Relaxed point defects in InN (R3m)

Each is one defect in a periodic cell, named by the atoms that it adds and removes. Nearby atoms may have rearranged, and its site needn't be the most stable one. Unless it was free, the lattice is the bulk crystal's, which may come from another functional.

One N vacancy (In27N26, charge +1), relaxed in r2SCAN+rVV10:
53
Lattice="-1.7663 -5.099 8.5871 -3.5327 -4.0792 -8.5871 5.299 -9.1782 0" pbc="T T T"
In -3.529 -4.083 -8.575
N 1.754 -13.249 -6.393
N -0.001 -10.205 -6.409
N -1.764 -7.142 -6.431
In -0.004 -12.234 -5.701
In -1.776 -9.177 -5.727
In -3.536 -6.131 -5.738
N -1.763 -9.191 -3.561
N 1.759 -9.193 -3.567
N -3.544 -6.108 -3.571
N -0.001 -6.118 -3.57
N -1.782 -3.053 -3.57
In 1.76 -13.253 -2.881
In 0 -10.209 -2.868
In 3.54 -10.192 -2.857
In -1.761 -7.133 -2.864
In 1.757 -7.134 -2.862
In -0.004 -4.086 -2.863
N 0.01 -16.329 -0.702
N -1.751 -13.263 -0.713
N 1.756 -13.256 -0.735
N -3.532 -10.202 -0.695
N 0.018 -10.217 -0.712
N 3.546 -10.204 -0.701
N -1.756 -7.147 -0.711
N 1.775 -7.148 -0.706
N 0.006 -4.09 -0.71
In 0.006 -12.247 0.025
In -1.761 -9.184 -0.014
In 1.788 -9.182 -0.002
In -3.524 -6.128 -0.022
In 0.007 -6.127 -0.009
In -1.76 -3.067 -0.022
N 1.77 -15.291 2.141
N 3.529 -12.242 2.141
N -0.001 -12.238 2.177
N -1.761 -9.179 2.155
N 1.772 -9.173 2.184
N 0.001 -6.119 2.154
In 0.01 -14.28 2.855
In -1.773 -11.214 2.862
In 1.773 -11.226 2.856
In -3.522 -8.149 2.85
In -0.008 -8.149 2.862
In -1.764 -5.099 2.851
N 1.775 -11.206 5.02
N 0.01 -8.152 5.027
N -1.771 -5.096 5.01
In 3.533 -12.246 5.73
In 1.769 -9.175 5.72
In -0.016 -6.109 5.734
In 1.777 -11.238 8.58
In 0 -8.165 8.574

One N vacancy (In27N26, charge -1), loosely relaxed in r2SCAN+rVV10:
53
Lattice="-1.7663 -5.099 8.5871 -3.5327 -4.0792 -8.5871 5.299 -9.1782 0" pbc="T T T"
In 0.008 -10.235 -8.559
N 1.822 -13.29 -6.455
N 0.014 -10.26 -6.382
N -1.75 -7.161 -6.433
In -3.523 -6.148 -5.755
In -1.751 -9.198 -5.731
In 0.107 -12.29 -5.622
N -1.775 -9.178 -3.569
N -3.551 -6.118 -3.592
N -0.007 -6.116 -3.567
N -1.775 -3.044 -3.593
N 1.704 -9.204 -3.534
In 1.689 -13.21 -2.992
In 3.519 -10.191 -2.868
In -1.775 -7.128 -2.873
In 1.75 -7.128 -2.854
In -0.015 -4.078 -2.871
In -0.067 -10.273 -2.816
N 1.737 -13.245 -0.801
N -0.002 -16.331 -0.711
N -1.76 -13.283 -0.651
N -3.514 -10.214 -0.727
N 0.03 -10.202 -0.655
N 3.544 -10.196 -0.712
N -1.768 -7.139 -0.715
N 1.769 -7.145 -0.698
N -0.007 -4.086 -0.713
In 1.759 -15.285 -0.046
In 0.005 -12.248 0.041
In 3.514 -12.243 -0.046
In -5.275 -9.194 -0.022
In -1.765 -9.181 -0.014
In 1.803 -9.172 0.028
In 0.001 -6.125 -0.009
In 1.761 -3.066 -0.011
N 1.761 -15.283 2.126
N 3.517 -12.239 2.127
N 0.017 -12.245 2.203
N -1.738 -9.184 2.151
N 1.833 -9.152 2.207
N 0.001 -6.121 2.153
In -3.502 -8.153 2.832
In -1.767 -5.099 2.84
In -0.003 -14.295 2.883
In -1.766 -11.218 2.861
In 1.781 -11.202 2.885
In 0.023 -8.162 2.861
N -0.008 -8.155 5.019
N -1.791 -5.084 5
N 1.757 -11.148 5.055
In 3.518 -12.228 5.721
In -0.019 -6.111 5.706
In 1.797 -9.078 5.776

One In vacancy (In26N27, charge -3), loosely relaxed in r2SCAN+rVV10:
53
Lattice="-1.7663 -5.099 8.5871 -3.5327 -4.0792 -8.5871 5.299 -9.1782 0" pbc="T T T"
In 1.761 -13.256 -8.516
In 0.006 -10.218 -8.517
N 1.83 -13.29 -6.439
N 0.007 -10.131 -6.439
N -1.786 -7.139 -6.408
In -1.717 -9.213 -5.743
In -3.547 -6.06 -5.73
N -1.781 -9.159 -3.571
N 1.771 -9.158 -3.576
N -3.538 -6.12 -3.552
N -0.005 -6.111 -3.58
N -1.763 -3.047 -3.552
N -0.004 -12.229 -3.414
In 1.725 -13.229 -2.897
In -0.003 -10.223 -2.91
In 3.518 -10.186 -2.86
In -1.774 -7.132 -2.872
In 1.765 -7.132 -2.868
In -0.004 -4.068 -2.873
N 0.007 -16.328 -0.71
N -1.78 -13.282 -0.726
N 1.794 -13.275 -0.691
N -3.525 -10.204 -0.716
N 0.012 -10.175 -0.726
N 3.545 -10.201 -0.71
N -1.756 -7.146 -0.703
N 1.777 -7.146 -0.717
N 0.012 -4.086 -0.704
In -0.008 -12.234 -0.052
In -3.508 -12.244 0.014
In -1.751 -9.197 0.015
In -3.532 -6.127 0.004
In 0.019 -6.13 0
In -1.759 -3.058 0.003
In 1.784 -9.175 0.069
N 0.013 -12.24 2.136
N 1.714 -9.213 2.147
N 1.776 -15.289 2.168
N 3.536 -12.245 2.168
N -1.771 -9.153 2.18
N -0.003 -6.111 2.161
In -0.04 -14.3 2.835
In -1.76 -11.215 2.822
In 1.771 -11.166 2.834
In 0.06 -8.174 2.845
In -3.589 -8.168 2.858
In -1.763 -5.097 2.86
N 1.755 -11.224 5.01
N -0.019 -8.147 5.017
N -1.771 -5.092 5.022
In 3.519 -12.223 5.727
In 1.791 -9.155 5.677
In 0.002 -6.114 5.724

One In vacancy (In26N27, charge -2, atomic moments summing to 0.7 μB), loosely relaxed in r2SCAN+rVV10:
53
Lattice="-1.7663 -5.099 8.5871 -3.5327 -4.0792 -8.5871 5.299 -9.1782 0" pbc="T T T"
In 1.766 -13.262 -8.514
N -0.003 -9.994 -6.498
N 1.809 -13.277 -6.433
N -1.777 -7.138 -6.408
In -1.778 -9.182 -5.71
In -3.546 -6.052 -5.726
N -1.781 -9.161 -3.557
N 1.773 -9.167 -3.563
N -3.534 -6.12 -3.553
N -0.004 -6.115 -3.573
N -1.762 -3.053 -3.551
N -0.008 -12.223 -3.449
In 1.72 -13.225 -2.905
In -0.007 -10.227 -2.898
In 3.53 -10.197 -2.858
In -1.774 -7.129 -2.865
In 1.764 -7.132 -2.875
In -0.007 -4.073 -2.865
N 0.016 -16.334 -0.711
N -1.772 -13.274 -0.718
N 1.794 -13.276 -0.696
N -3.521 -10.207 -0.706
N 0.011 -10.184 -0.715
N 3.551 -10.206 -0.709
N -1.753 -7.152 -0.698
N 1.777 -7.15 -0.719
N 0.015 -4.091 -0.698
In -3.513 -12.244 0.012
In 0.006 -12.238 -0.049
In -1.751 -9.198 0.018
In 1.788 -9.183 0.019
In -3.525 -6.127 -0.001
In 0.016 -6.133 -0.003
In -1.758 -3.065 0.001
N 0.019 -12.248 2.149
N 1.64 -9.243 2.108
N 1.784 -15.301 2.166
N 3.543 -12.246 2.168
N -1.771 -9.165 2.182
N -0.004 -6.118 2.159
In -1.758 -11.216 2.838
In 0.015 -14.303 2.869
In 1.798 -11.182 2.857
In -3.588 -8.18 2.863
In 0.021 -8.162 2.868
In -1.762 -5.098 2.864
N 1.762 -11.222 5.019
N -0.018 -8.15 5.028
N -1.768 -5.096 5.021
In 3.531 -12.23 5.723
In 1.797 -9.149 5.677
In -0.002 -6.117 5.737
In 1.778 -11.239 8.577

One interstitial N atom (In27N28, charge +1, atomic moments summing to 1.5 μB), loosely relaxed in r2SCAN+rVV10:
55
Lattice="-1.7663 -5.099 8.5871 -3.5327 -4.0792 -8.5871 5.299 -9.1782 0" pbc="T T T"
N -0.076 -10.228 -6.456
N 1.695 -13.3 -6.44
N -1.784 -7.147 -6.402
In -0.058 -12.255 -5.746
In -1.796 -9.204 -5.735
In -3.564 -6.128 -5.717
N -0.068 -12.235 -3.595
N -1.824 -9.217 -3.584
N -0.011 -6.119 -3.595
N 1.674 -9.176 -3.476
N -3.577 -6.137 -3.54
N -1.784 -3.112 -3.511
In -1.762 -7.172 -2.959
In 1.69 -13.237 -2.912
In 3.472 -10.22 -2.911
In -0.084 -10.23 -2.814
In 1.73 -7.127 -2.826
In -0.016 -4.109 -2.816
N 1.737 -13.224 -0.775
N -1.724 -7.195 -0.805
N -0.024 -16.353 -0.727
N -1.793 -13.283 -0.711
N -3.561 -10.23 -0.697
N -0.036 -10.238 -0.671
N 3.513 -10.216 -0.745
N 1.762 -7.166 -0.686
N -0.018 -4.117 -0.667
In -3.511 -6.13 -0.394
In -0.028 -12.28 -0.008
In 3.507 -12.248 -0.036
In -1.8 -9.194 -0.026
In 1.743 -9.213 -0.022
In 5.269 -9.211 -0.017
In -0.014 -6.162 -0.009
In 3.522 -6.137 -0.017
In 1.746 -3.088 0.012
N -3.129 -5.842 1.732
N 3.52 -12.198 2.131
N -1.786 -9.182 2.134
N 1.721 -9.209 2.144
N 0.023 -6.171 2.144
N -0.021 -12.263 2.151
N 1.311 -15.549 2.536
In -1.768 -11.215 2.84
In 1.738 -11.236 2.858
In -0.024 -8.187 2.877
In -1.532 -4.97 2.906
In -0.299 -14.179 3.004
In -3.58 -8.449 2.972
N 1.718 -11.23 5.011
N -0.048 -8.177 5.028
N -1.811 -5.126 5.002
In 3.459 -12.264 5.696
In 1.721 -9.191 5.716
In -0.048 -6.149 5.738

One interstitial N atom (In27N28, charge +3), loosely relaxed in r2SCAN+rVV10:
55
Lattice="-1.7663 -5.099 8.5871 -3.5327 -4.0792 -8.5871 5.299 -9.1782 0" pbc="T T T"
N 1.726 -13.312 -6.458
N -0.002 -10.204 -6.44
N -1.773 -7.157 -6.431
In 0.059 -12.213 -5.652
In -1.781 -9.192 -5.744
In -3.538 -6.162 -5.711
N 1.767 -9.139 -3.661
N -1.79 -9.18 -3.558
N -3.547 -6.123 -3.567
N -0.001 -6.13 -3.578
N -1.77 -3.111 -3.602
N 0.016 -12.242 -3.515
In 0.004 -10.176 -3.073
In 3.526 -10.222 -3.137
In -1.774 -7.128 -2.91
In 1.764 -7.136 -2.888
In -0.008 -4.103 -2.88
In 1.772 -13.272 -2.839
N 1.821 -10.794 -1.303
N -1.766 -13.215 -0.752
N 0.67 -10.319 -0.804
N 2.983 -10.303 -0.827
N -0.044 -16.358 -0.73
N 1.782 -13.426 -0.684
N -3.552 -10.231 -0.72
N -1.716 -7.193 -0.746
N 1.771 -7.01 -0.727
N -0.003 -4.056 -0.727
In -1.742 -15.233 -0.014
In 0.026 -12.418 -0.002
In -5.207 -9.121 0.033
In -1.918 -9.112 0.049
In -3.527 -6.238 0.006
In -0.026 -6.079 -0.007
In 1.764 -3.088 0.007
In -1.782 -3.257 0.055
In 1.794 -8.779 0.345
N 0.013 -12.212 2.104
N -1.741 -9.227 2.137
N -0.017 -6.12 2.146
N 1.771 -15.357 2.166
N 3.509 -12.232 2.161
N 1.761 -9.125 2.378
In 0.011 -14.264 2.782
In -3.543 -8.226 2.849
In -1.776 -5.108 2.847
In -1.768 -11.266 2.862
In 1.753 -11.217 2.878
In -0.065 -8.119 2.934
N 1.75 -11.213 5.023
N -1.765 -5.086 5.02
N -0.036 -8.148 5.058
In 3.512 -12.218 5.691
In 1.745 -9.17 5.665
In -0.017 -6.122 5.703

One interstitial N atom (In27N28, charge -1), loosely relaxed in r2SCAN+rVV10:
55
Lattice="-1.7663 -5.099 8.5871 -3.5327 -4.0792 -8.5871 5.299 -9.1782 0" pbc="T T T"
In 0.009 -10.237 -8.559
N 2.151 -12.984 -6.644
N -0.004 -10.208 -6.402
N -1.776 -7.128 -6.433
In -1.74 -9.154 -5.711
N 1.398 -13.453 -5.558
In -0.243 -12.157 -5.57
In -3.59 -6.345 -5.621
N -1.752 -9.174 -3.561
N 1.764 -9.179 -3.58
N -0.002 -6.126 -3.571
N -1.713 -3.023 -3.606
N -3.521 -6.253 -3.471
N -0.127 -12.182 -3.435
In 1.746 -13.274 -3.158
In 3.53 -10.195 -2.873
In 1.768 -7.137 -2.881
In -0.01 -4.086 -2.868
In 0 -10.165 -2.819
In -1.736 -7.16 -2.809
N 1.765 -13.258 -0.896
N -0.016 -16.31 -0.729
N -3.499 -10.214 -0.748
N 0.014 -10.202 -0.678
N 3.536 -10.211 -0.716
N -1.737 -7.158 -0.657
N 1.773 -7.145 -0.72
N 0.008 -4.096 -0.711
N -1.783 -13.289 -0.649
In 1.763 -15.268 -0.103
In 0.033 -12.273 -0.065
In 3.497 -12.277 -0.085
In -1.758 -9.2 0.011
In 1.78 -9.18 -0.018
In 0.021 -6.125 0.014
In 1.755 -3.056 -0.005
N 1.801 -15.19 2.068
N 3.486 -12.264 2.079
N -0.009 -12.247 2.121
N 1.715 -9.182 2.122
N -1.675 -9.198 2.158
N 0.031 -6.105 2.18
In 0.017 -14.287 2.841
In 1.764 -11.216 2.828
In -3.296 -7.989 2.85
In -1.756 -5.08 2.836
In -1.764 -11.221 2.857
In 0.018 -8.145 2.881
N 1.753 -11.208 4.988
N -0.01 -8.165 5.032
N -1.768 -5.11 4.996
In 3.492 -12.253 5.727
In 0.01 -6.114 5.689
In 1.713 -9.205 5.794
In -1.75 -5.106 8.489

One interstitial N atom (In27N28, charge -3), loosely relaxed in r2SCAN+rVV10:
55
Lattice="-1.7663 -5.099 8.5871 -3.5327 -4.0792 -8.5871 5.299 -9.1782 0" pbc="T T T"
In 0.017 -10.212 -8.551
In -1.743 -7.114 -8.493
N 1.757 -13.339 -6.577
N -0.094 -10.143 -6.468
N -1.755 -7.115 -6.345
In -1.783 -9.169 -5.702
In -3.557 -6.1 -5.748
In 0.111 -12.171 -5.626
N 1.818 -11.248 -4.578
N -3.551 -6.07 -3.58
N 0.014 -6.111 -3.558
N -1.767 -9.177 -3.543
N -1.484 -3.219 -3.458
N -0.229 -12.317 -3.426
N 1.722 -8.937 -3.429
In 1.784 -13.084 -3.034
In 3.39 -10.298 -3.036
In 0.082 -10.244 -2.956
In -1.765 -7.11 -2.918
In 1.763 -7.032 -2.764
In 0.127 -4.152 -2.705
N 1.773 -13.227 -0.814
N -3.517 -10.226 -0.755
N 3.505 -10.225 -0.817
N -1.74 -7.144 -0.754
N 0.001 -16.322 -0.748
N 0.016 -10.209 -0.731
N -1.792 -13.269 -0.62
N 1.761 -7.116 -0.619
N 0.049 -4.113 -0.547
In -3.515 -6.085 -0.102
In 0.02 -12.253 -0.024
In 3.521 -12.235 -0.048
In -1.757 -9.188 -0.044
In 1.788 -9.193 -0.023
In -0.014 -6.158 0.094
N 1.831 -15.247 2.011
N 3.515 -12.229 2.136
N -1.796 -9.162 2.125
N 0.004 -12.283 2.158
N 1.81 -9.159 2.159
N -0.016 -6.141 2.243
In -1.796 -5.088 2.841
In -1.726 -11.194 2.883
In 1.747 -11.207 2.855
In -0.001 -8.206 2.883
In -3.616 -8.111 2.915
In -0.003 -14.405 2.96
N 1.752 -11.208 5.014
N 0.002 -8.175 5.028
N -1.817 -5.107 5.009
In 3.516 -12.227 5.678
In -0.023 -6.134 5.668
In 1.674 -9.227 5.823
In -1.79 -5.139 8.484

One interstitial N atom (In27N28, charge +2, atomic moments summing to 0.7 μB), loosely relaxed in r2SCAN+rVV10:
55
Lattice="-1.7663 -5.099 8.5871 -3.5327 -4.0792 -8.5871 5.299 -9.1782 0" pbc="T T T"
N 1.681 -13.312 -6.443
N -0.043 -10.228 -6.447
N -1.788 -7.156 -6.402
In -0.062 -12.262 -5.731
In -1.798 -9.215 -5.745
In -3.559 -6.133 -5.699
In 1.412 -9.019 -5.528
N -0.065 -12.241 -3.584
N -1.817 -9.229 -3.597
N -0.011 -6.111 -3.597
N -1.798 -3.081 -3.555
N 1.677 -9.17 -3.463
N -3.569 -6.138 -3.511
In -1.739 -7.192 -2.975
In 1.689 -13.225 -2.905
In 3.474 -10.206 -2.885
In -0.084 -10.24 -2.807
In 1.728 -7.111 -2.807
In -0.022 -4.094 -2.83
N -1.698 -7.222 -0.809
N -0.025 -16.363 -0.727
N -1.79 -13.285 -0.707
N 1.751 -13.26 -0.744
N -0.023 -10.253 -0.671
N -3.558 -10.23 -0.691
N 3.506 -10.223 -0.733
N 1.766 -7.161 -0.672
N -0.024 -4.108 -0.684
In -3.49 -6.179 -0.53
In -0.027 -12.292 -0.007
In 3.515 -12.25 -0.024
In -1.788 -9.218 -0.026
In 1.739 -9.209 -0.015
In 5.268 -9.222 -0.022
In -0.012 -6.149 -0.026
In 1.746 -3.091 0.007
N 2.147 -15.031 1.72
N 3.511 -12.185 2.144
N -1.784 -9.187 2.135
N 1.714 -9.191 2.149
N -0.016 -6.157 2.135
N -0.015 -12.258 2.151
N 1.318 -15.54 2.444
In -1.769 -11.22 2.84
In 1.729 -11.212 2.869
In -0.031 -8.178 2.885
In -3.591 -8.535 2.96
In -1.481 -4.906 2.953
N 1.707 -11.221 5.015
N -0.052 -8.167 5.029
N -1.812 -5.121 5.012
In 3.437 -12.255 5.694
In 1.712 -9.184 5.723
In -0.041 -6.147 5.75
In 1.765 -11.232 8.569

One interstitial N atom (In27N28, charge -2, atomic moments summing to 0.8 μB), loosely relaxed in r2SCAN+rVV10:
55
Lattice="-1.7663 -5.099 8.5871 -3.5327 -4.0792 -8.5871 5.299 -9.1782 0" pbc="T T T"
In 0.031 -10.218 -8.525
In -1.758 -7.127 -8.519
N 1.77 -13.344 -6.553
N -0.014 -10.174 -6.409
N -1.746 -7.137 -6.367
In -1.748 -9.185 -5.698
In -3.54 -6.122 -5.742
In 0.119 -12.215 -5.623
N 1.889 -11.24 -4.536
N -3.563 -6.1 -3.574
N -0.015 -6.09 -3.565
N -1.774 -9.188 -3.542
N 1.694 -8.934 -3.456
N -1.601 -3.201 -3.512
N -0.21 -12.316 -3.439
In 1.74 -13.159 -2.97
In 3.389 -10.254 -3.006
In 0.064 -10.236 -2.929
In -1.772 -7.126 -2.91
In 1.742 -7.018 -2.773
In 0.064 -4.12 -2.762
N 1.765 -13.239 -0.783
N 3.504 -10.221 -0.806
N 0.004 -16.331 -0.734
N -3.518 -10.226 -0.745
N 0.022 -10.211 -0.725
N -1.735 -7.148 -0.749
N -1.793 -13.282 -0.622
N 1.774 -7.107 -0.623
N 0.02 -4.095 -0.607
In -3.511 -6.1 -0.096
In 0.009 -12.252 -0.018
In 3.51 -12.23 -0.035
In -1.753 -9.191 -0.046
In 1.785 -9.182 -0.016
In -0.01 -6.14 0.065
N 1.845 -15.243 2.021
N 3.522 -12.226 2.141
N -1.775 -9.165 2.122
N 0.013 -12.259 2.156
N 1.818 -9.154 2.161
N 0.012 -6.131 2.216
In -3.587 -8.118 2.846
In -1.765 -5.087 2.838
In 0.05 -14.343 2.945
In -1.732 -11.199 2.872
In 1.759 -11.197 2.859
In 0.013 -8.191 2.87
N 1.743 -11.204 5.017
N -0.031 -8.166 5.024
N -1.828 -5.112 5.005
In 3.496 -12.237 5.692
In -0.033 -6.125 5.681
In 1.662 -9.216 5.814
In -1.789 -5.143 8.498

One interstitial In atom (In28N27, charge +3), loosely relaxed in r2SCAN+rVV10:
55
Lattice="-1.7663 -5.099 8.5871 -3.5327 -4.0792 -8.5871 5.299 -9.1782 0" pbc="T T T"
In 0.018 -10.214 -8.557
In -3.531 -4.084 -8.574
N -1.741 -7.124 -6.483
N 1.748 -13.265 -6.407
N -0.002 -10.196 -6.385
In -1.806 -9.156 -5.84
In -3.516 -6.16 -5.811
In 0.02 -12.215 -5.664
N -1.948 -9.074 -3.692
N -3.544 -6.285 -3.672
N 1.745 -9.269 -3.455
N -0.008 -6.121 -3.533
N -1.853 -3.008 -3.5
N 0.079 -12.168 -3.447
In 1.767 -13.548 -3.05
In -0.295 -10.02 -3.029
In -0.007 -4.073 -2.867
In -1.77 -7.124 -2.849
In 1.766 -7.138 -2.841
In 1.73 -11.206 -1.82
N 1.77 -13.188 -0.773
N 3.464 -10.245 -0.772
N 0.011 -16.33 -0.691
N -1.764 -13.294 -0.694
N -3.531 -10.193 -0.704
N 0.064 -10.239 -0.726
N -1.775 -7.151 -0.705
N 1.795 -7.129 -0.695
N 0.05 -4.113 -0.726
In -1.781 -9.175 0.034
In -3.534 -6.128 0.013
In 0.009 -6.145 -0.042
In -1.633 -3.142 0.069
In -0.109 -12.326 0.162
In 1.783 -9.047 0.162
N -0.001 -6.148 2.104
N 1.763 -15.278 2.178
N 3.514 -12.228 2.159
N -1.765 -9.178 2.19
N -0.005 -12.251 2.272
N 1.779 -9.165 2.273
In -1.723 -5.095 2.777
In -0.009 -14.302 2.92
In -1.79 -11.215 2.903
In 1.772 -11.22 2.904
In -3.545 -8.151 2.853
In -0.013 -8.14 2.903
N -1.63 -5.008 4.916
N 1.761 -11.211 5.05
N 0.002 -8.149 5.054
In 2.01 -15.146 5.54
In 3.507 -12.223 5.748
In 1.771 -9.174 5.748
In -0.015 -6.123 5.739
In 0.023 -8.162 8.546

One interstitial In atom (In28N27, charge +1), loosely relaxed in r2SCAN+rVV10:
55
Lattice="-1.7663 -5.099 8.5871 -3.5327 -4.0792 -8.5871 5.299 -9.1782 0" pbc="T T T"
In -1.769 -7.133 -8.532
N 1.744 -13.267 -6.425
N 0.035 -10.219 -6.438
N -1.757 -7.135 -6.382
In -1.768 -9.178 -5.717
In -3.53 -6.153 -5.679
In -0.193 -12.352 -5.552
N -1.757 -9.186 -3.58
N -0.001 -6.093 -3.56
N -0.027 -12.235 -3.471
N 1.748 -9.16 -3.471
N -3.534 -6.112 -3.521
N -1.736 -3.078 -3.461
In 1.758 -13.24 -2.862
In 3.512 -10.2 -2.86
In -1.743 -7.149 -2.902
In -0.023 -10.187 -2.817
In 1.731 -7.111 -2.823
In 0.029 -4.097 -2.758
N -0.003 -16.319 -0.666
N -1.776 -13.197 -0.683
N 1.767 -13.188 -0.717
N -3.477 -10.244 -0.745
N -0.008 -10.198 -0.682
N 3.469 -10.24 -0.716
N -1.7 -7.17 -0.746
N 1.704 -7.167 -0.684
N 0.004 -4.085 -0.62
In -3.339 -6.015 -0.176
In 0.001 -0.226 -0.17
In 3.359 -6.024 -0.14
In 0.002 -12.221 0.007
In 3.532 -12.242 0.049
In -1.766 -9.182 -0.016
In 1.748 -9.195 0.007
In -0.009 -6.124 0.055
In 0.04 -16.342 1.488
N -1.721 -9.205 2.128
N 1.763 -15.273 2.158
N 0.002 -12.164 2.156
N 3.525 -12.234 2.208
N 1.7 -9.217 2.156
N 0.001 -6.129 2.205
In -1.762 -11.206 2.885
In 1.769 -11.22 2.917
In -0.01 -8.168 2.886
In -1.736 -5.086 2.908
In 0.004 -14.054 3.036
In -3.329 -8.278 3.055
N -0.026 -8.172 5.029
N 1.753 -11.213 5.085
N -1.776 -5.105 5.065
In 3.526 -12.235 5.707
In 0.019 -6.134 5.687
In 1.723 -9.163 5.765

N in place of one In atom (In26N28, charge +2), loosely relaxed in r2SCAN+rVV10:
54
Lattice="-1.7663 -5.099 8.5871 -3.5327 -4.0792 -8.5871 5.299 -9.1782 0" pbc="T T T"
In -1.787 -7.152 -8.525
N 1.846 -13.223 -6.459
N 0.004 -10.283 -6.294
N -1.812 -7.123 -6.322
In -1.755 -9.189 -5.664
In -3.548 -6.01 -5.685
In 0.101 -12.342 -5.638
N -1.597 -2.945 -3.663
N 1.791 -9.2 -3.597
N 0.003 -6.096 -3.595
N -1.715 -9.167 -3.502
N 1.523 -14.771 -3.339
N 0.304 -12.705 -3.32
In 3.581 -10.206 -2.909
In -0.01 -4.035 -2.906
In 0.092 -10.208 -2.822
In 1.72 -7.176 -2.844
In -1.715 -7.083 -2.838
N 1.123 -13.62 -2.686
N 1.416 -13.462 -1.383
N -0.046 -16.338 -0.696
N -3.514 -10.234 -0.692
N 0.037 -10.229 -0.702
N 3.532 -10.193 -0.729
N -1.755 -7.15 -0.72
N 1.753 -7.181 -0.687
N 0.009 -4.123 -0.722
N -1.828 -13.342 -0.635
In -0.058 -12.267 -0.102
In -3.544 -6.166 -0.116
In -5.268 -9.192 -0.018
In -1.748 -9.199 -0.015
In 0.008 -6.143 0.028
In -1.613 -2.986 -0.017
In 1.785 -9.198 0.052
In 3.496 -6.196 0.108
N 1.801 -15.228 2.025
N 0.015 -12.276 2.057
N 3.551 -12.211 2.141
N -1.699 -9.181 2.126
N 1.831 -9.186 2.221
N 0.029 -6.12 2.179
In 0.029 -14.298 2.829
In -1.74 -11.212 2.83
In 1.743 -11.241 2.839
In -3.451 -8.111 2.848
In -1.738 -5.091 2.838
In 0.043 -8.159 2.879
N 1.698 -11.259 4.999
N 0.092 -8.143 5.035
N -1.689 -5.013 5.002
In 0.022 -6.112 5.734
In 3.427 -12.231 5.76
In 1.679 -9.289 5.805

N in place of one In atom (In26N28, charge -2), loosely relaxed in r2SCAN+rVV10:
54
Lattice="-1.7663 -5.099 8.5871 -3.5327 -4.0792 -8.5871 5.299 -9.1782 0" pbc="T T T"
In -3.481 -4.163 -8.559
N 0.053 -10.245 -6.47
N -1.673 -7.21 -6.513
N 1.813 -13.371 -6.404
In -1.723 -9.234 -5.759
In 0.05 -12.303 -5.746
In -3.362 -6.207 -5.525
N -0.26 -12.105 -3.709
N -1.761 -9.163 -3.603
N 1.789 -9.202 -3.584
N 0.001 -6.14 -3.587
N -1.597 -3.016 -3.641
In -1.897 -7.061 -3.061
In 3.523 -10.293 -2.887
In 0.002 -10.212 -2.911
In 1.724 -7.173 -2.897
In -0.038 -4.107 -2.867
N 1.056 -14.417 -2.805
N 1.289 -13.296 -2.686
N -1.697 -13.301 -0.754
N -3.497 -10.243 -0.765
N -1.772 -7.155 -0.848
N 0.032 -16.387 -0.677
N 0.027 -10.226 -0.747
N 3.58 -10.219 -0.719
N 1.79 -7.176 -0.731
N 0.056 -4.119 -0.703
N 1.86 -13.259 -0.221
In -3.467 -12.282 -0.054
In -1.743 -9.19 -0.091
In -0.006 -6.162 -0.062
In 0.061 -12.264 -0.008
In 1.795 -9.225 -0.04
In -3.492 -6.134 -0.005
In -1.678 -3.064 0.049
N -1.739 -9.211 2.069
N 1.785 -9.232 2.111
N 0.015 -6.165 2.116
N 1.795 -15.375 2.17
N 0.017 -12.251 2.193
N 3.675 -12.222 2.266
In 0.048 -14.308 2.832
In 1.825 -11.269 2.829
In -1.735 -11.231 2.835
In 0.018 -8.211 2.841
In -1.754 -5.124 2.831
In -3.504 -8.222 2.889
N 1.731 -11.245 5.004
N -0.031 -8.198 4.994
N -1.747 -5.095 5.005
In 1.742 -9.185 5.677
In 0.026 -6.152 5.656
In 3.378 -12.33 5.787
In 1.79 -11.243 8.565

N in place of one In atom (In26N28, charge -4), loosely relaxed in r2SCAN+rVV10:
54
Lattice="-1.7663 -5.099 8.5871 -3.5327 -4.0792 -8.5871 5.299 -9.1782 0" pbc="T T T"
N 1.858 -13.317 -6.495
N -0.042 -10.212 -6.394
N -1.81 -7.147 -6.437
In -1.89 -9.156 -5.757
In -3.595 -6.068 -5.756
N -0.169 -11.38 -5.651
N -1.794 -9.211 -3.612
N 1.749 -9.222 -3.635
N -3.562 -6.162 -3.587
N -0.026 -6.164 -3.62
N -1.785 -3.085 -3.573
In 1.764 -13.302 -2.877
In -0.01 -10.222 -2.89
In -1.797 -7.174 -2.901
In 1.733 -7.2 -2.892
In -0.024 -4.115 -2.899
In 3.489 -10.231 -2.836
N -0.047 -12.294 -2.676
N -0.033 -16.369 -0.753
N -3.515 -10.257 -0.753
N -1.886 -13.424 -0.671
N 1.854 -13.365 -0.685
N 3.511 -10.233 -0.685
N 0.031 -10.128 -0.703
N 1.714 -7.26 -0.736
N -1.799 -7.195 -0.746
N -0.024 -4.138 -0.73
In -0.023 -12.291 -0.308
In -1.758 -9.227 0.002
In 3.464 -6.263 -0.013
In -3.558 -6.188 -0.016
In -0.026 -6.186 -0.029
In -1.771 -3.102 0.03
In 1.738 -3.112 -0.016
In 0.007 -0.056 0.013
In 1.789 -9.246 0.271
N -0.049 -12.307 1.98
N 1.744 -15.352 2.14
N -0.053 -6.181 2.141
N 3.482 -12.255 2.192
N -1.753 -9.186 2.164
N 2.52 -8.192 2.565
In 1.686 -11.036 2.685
In 0.026 -14.26 2.801
In -1.751 -11.253 2.779
In 0.144 -8.281 2.815
In -3.565 -8.216 2.844
In -1.813 -5.13 2.847
N 1.708 -11.283 4.917
N -0.024 -8.204 4.986
N -1.799 -5.15 5.012
In 3.479 -12.267 5.659
In 1.709 -9.269 5.703
In -0.02 -6.172 5.689
